Relaxed structures: Zr2BiAs

In Zr2BiAs, one Bi atom in 8 was replaced by Cd or Pb. All runs used one cell of 32 atoms, in which the atoms and the lattice relaxed.

Zr2BiAs (P63/mmc), relaxed in r2SCAN+SOC:
{"group": "P6_3/mmc", "cell": {"a": 3.968, "c": 13.552}, "sites": [["As", "2a", 0, 0, 0], ["Bi", "2c", "1/3", "2/3", 0.25], ["Zr", "4f", "1/3", "2/3", 0.6035]]}

Zr2BiAs (P63/mmc), relaxed in HSEsol:
{"group": "P6_3/mmc", "cell": {"a": 3.908, "c": 13.439}, "sites": [["As", "2a", 0, 0, 0], ["Bi", "2d", "1/3", "2/3", 0.75], ["Zr", "4f", "1/3", "2/3", 0.1037]]}

Cd substituting for Bi in Zr2BiAs (P63/mmc), 1 in 8, relaxed in r2SCAN:
{"group": "P-6m2", "cell": {"a": 7.867, "c": 13.764}, "sites": [["As", "2h", "1/3", "2/3", 0.2514], ["As", "6n", 0.3324, 0.1662, 0.2505], ["Bi", "1f", "2/3", "1/3", 0.5], ["Bi", "3j", 0.001, 0.5005, 0], ["Bi", "3k", 0.1667, 0.3333, 0.5], ["Cd", "1a", 0, 0, 0], ["Zr", "2g", 0, 0, 0.3548], ["Zr", "2i", "2/3", "1/3", 0.1463], ["Zr", "6n", 0.1686, 0.3373, 0.1487], ["Zr", "6n", 0.5004, 0.0008, 0.355]]}

Cd substituting for Bi in Zr2BiAs (P63/mmc), 1 in 8, relaxed in PBEsol:
{"group": "P-6m2", "cell": {"a": 7.755, "c": 13.726}, "sites": [["As", "2h", "1/3", "2/3", 0.2517], ["As", "6n", 0.3324, 0.1662, 0.2504], ["Bi", "1f", "2/3", "1/3", 0.5], ["Bi", "3j", 0.0017, 0.5009, 0], ["Bi", "3k", 0.1667, 0.3334, 0.5], ["Cd", "1a", 0, 0, 0], ["Zr", "2g", 0, 0, 0.3544], ["Zr", "2i", "2/3", "1/3", 0.1467], ["Zr", "6n", 0.1687, 0.3375, 0.1488], ["Zr", "6n", 0.5006, 0.0012, 0.3547]]}

Cd substituting for Bi in Zr2BiAs (P63/mmc), 1 in 8, relaxed in r2SCAN+SOC:
{"group": "P-6m2", "cell": {"a": 7.868, "c": 13.743}, "sites": [["As", "2h", "1/3", "2/3", 0.2512], ["As", "6n", 0.3325, 0.1662, 0.2506], ["Bi", "1f", "2/3", "1/3", 0.5], ["Bi", "3j", 0.0008, 0.5004, 0], ["Bi", "3k", 0.1667, 0.3333, 0.5], ["Cd", "1a", 0, 0, 0], ["Zr", "2g", 0, 0, 0.3547], ["Zr", "2i", "2/3", "1/3", 0.1465], ["Zr", "6n", 0.1685, 0.3369, 0.1487], ["Zr", "6n", 0.5003, 0.0007, 0.3549]]}

Cd substituting for Bi in Zr2BiAs (P63/mmc), 1 in 8, relaxed in HSEsol:
{"group": "P-6m2", "cell": {"a": 7.744, "c": 13.653}, "sites": [["As", "2h", "1/3", "2/3", 0.2522], ["As", "6n", 0.3324, 0.1662, 0.2506], ["Bi", "1f", "2/3", "1/3", 0.5], ["Bi", "3j", 0.0014, 0.5007, 0], ["Bi", "3k", 0.1666, 0.3332, 0.5], ["Cd", "1a", 0, 0, 0], ["Zr", "2g", 0, 0, 0.355], ["Zr", "2i", "2/3", "1/3", 0.1462], ["Zr", "6n", 0.1691, 0.3382, 0.149], ["Zr", "6n", 0.5006, 0.0011, 0.3552]]}

Cd substituting for Bi in Zr2BiAs (P63/mmc), 1 in 8, relaxed in HSE06:
{"group": "P-6m2", "cell": {"a": 7.81, "c": 13.75}, "sites": [["As", "2h", "1/3", "2/3", 0.2526], ["As", "6n", 0.3324, 0.1662, 0.2507], ["Bi", "1f", "2/3", "1/3", 0.5], ["Bi", "3j", 0.0014, 0.5007, 0], ["Bi", "3k", 0.1665, 0.3331, 0.5], ["Cd", "1a", 0, 0, 0], ["Zr", "2g", 0, 0, 0.3549], ["Zr", "2i", "2/3", "1/3", 0.1463], ["Zr", "6n", 0.1694, 0.3388, 0.1495], ["Zr", "6n", 0.5006, 0.0012, 0.3552]]}

Pb substituting for Bi in Zr2BiAs (P63/mmc), 1 in 8, relaxed in r2SCAN:
{"group": "P-6m2", "cell": {"a": 7.916, "c": 13.628}, "sites": [["As", "2h", "1/3", "2/3", 0.249], ["As", "6n", 0.3328, 0.1664, 0.2497], ["Bi", "1f", "2/3", "1/3", 0.5], ["Bi", "3j", 0.5005, 0.001, 0], ["Bi", "3k", 0.1668, 0.3336, 0.5], ["Pb", "1a", 0, 0, 0], ["Zr", "2g", 0, 0, 0.3542], ["Zr", "2i", "2/3", "1/3", 0.1463], ["Zr", "6n", 0.1662, 0.3323, 0.1453], ["Zr", "6n", 0.5, 0, 0.354]]}

Pb substituting for Bi in Zr2BiAs (P63/mmc), 1 in 8, relaxed in PBEsol:
{"group": "P-6m2", "cell": {"a": 7.81, "c": 13.571}, "sites": [["As", "2h", "1/3", "2/3", 0.2494], ["As", "6n", 0.3327, 0.1663, 0.2498], ["Bi", "1f", "2/3", "1/3", 0.5], ["Bi", "3j", 0.5006, 0.0011, 0], ["Bi", "3k", 0.1668, 0.3337, 0.5], ["Pb", "1a", 0, 0, 0], ["Zr", "2g", 0, 0, 0.354], ["Zr", "2i", "2/3", "1/3", 0.1467], ["Zr", "6n", 0.1666, 0.3332, 0.146], ["Zr", "6n", 0.5001, 0.0001, 0.3537]]}

Pb substituting for Bi in Zr2BiAs (P63/mmc), 1 in 8, relaxed in r2SCAN+SOC:
{"group": "P-6m2", "cell": {"a": 7.919, "c": 13.595}, "sites": [["As", "2h", "1/3", "2/3", 0.2488], ["As", "6n", 0.3328, 0.1664, 0.2498], ["Bi", "1f", "2/3", "1/3", 0.5], ["Bi", "3j", 0.5005, 0.0011, 0], ["Bi", "3k", 0.1668, 0.3337, 0.5], ["Pb", "1a", 0, 0, 0], ["Zr", "2g", 0, 0, 0.3541], ["Zr", "2i", "2/3", "1/3", 0.1465], ["Zr", "6n", 0.0001, 0.5, 0.3538], ["Zr", "6n", 0.1659, 0.3319, 0.1453]]}

Pb substituting for Bi in Zr2BiAs (P63/mmc), 1 in 8, relaxed in HSEsol:
{"group": "P-6m2", "cell": {"a": 7.797, "c": 13.493}, "sites": [["As", "2h", "1/3", "2/3", 0.2492], ["As", "6n", 0.3327, 0.1664, 0.2497], ["Bi", "1f", "2/3", "1/3", 0.5], ["Bi", "3j", 0.5006, 0.0011, 0], ["Bi", "3k", 0.1668, 0.3336, 0.5], ["Pb", "1a", 0, 0, 0], ["Zr", "2g", 0, 0, 0.3544], ["Zr", "2i", "2/3", "1/3", 0.1462], ["Zr", "6n", 0.1664, 0.3328, 0.1453], ["Zr", "6n", 0.5, 0.0001, 0.3542]]}

Pb substituting for Bi in Zr2BiAs (P63/mmc), 1 in 8, relaxed in HSE06:
{"group": "P-6m2", "cell": {"a": 7.863, "c": 13.586}, "sites": [["As", "2h", "1/3", "2/3", 0.2491], ["As", "6n", 0.3327, 0.1664, 0.2498], ["Bi", "1f", "2/3", "1/3", 0.5], ["Bi", "3j", 0.5006, 0.0012, 0], ["Bi", "3k", 0.1668, 0.3337, 0.5], ["Pb", "1a", 0, 0, 0], ["Zr", "2g", 0, 0, 0.3543], ["Zr", "2i", "2/3", "1/3", 0.1464], ["Zr", "6n", 0.1664, 0.3327, 0.1454], ["Zr", "6n", 0.5, 0.0001, 0.354]]}
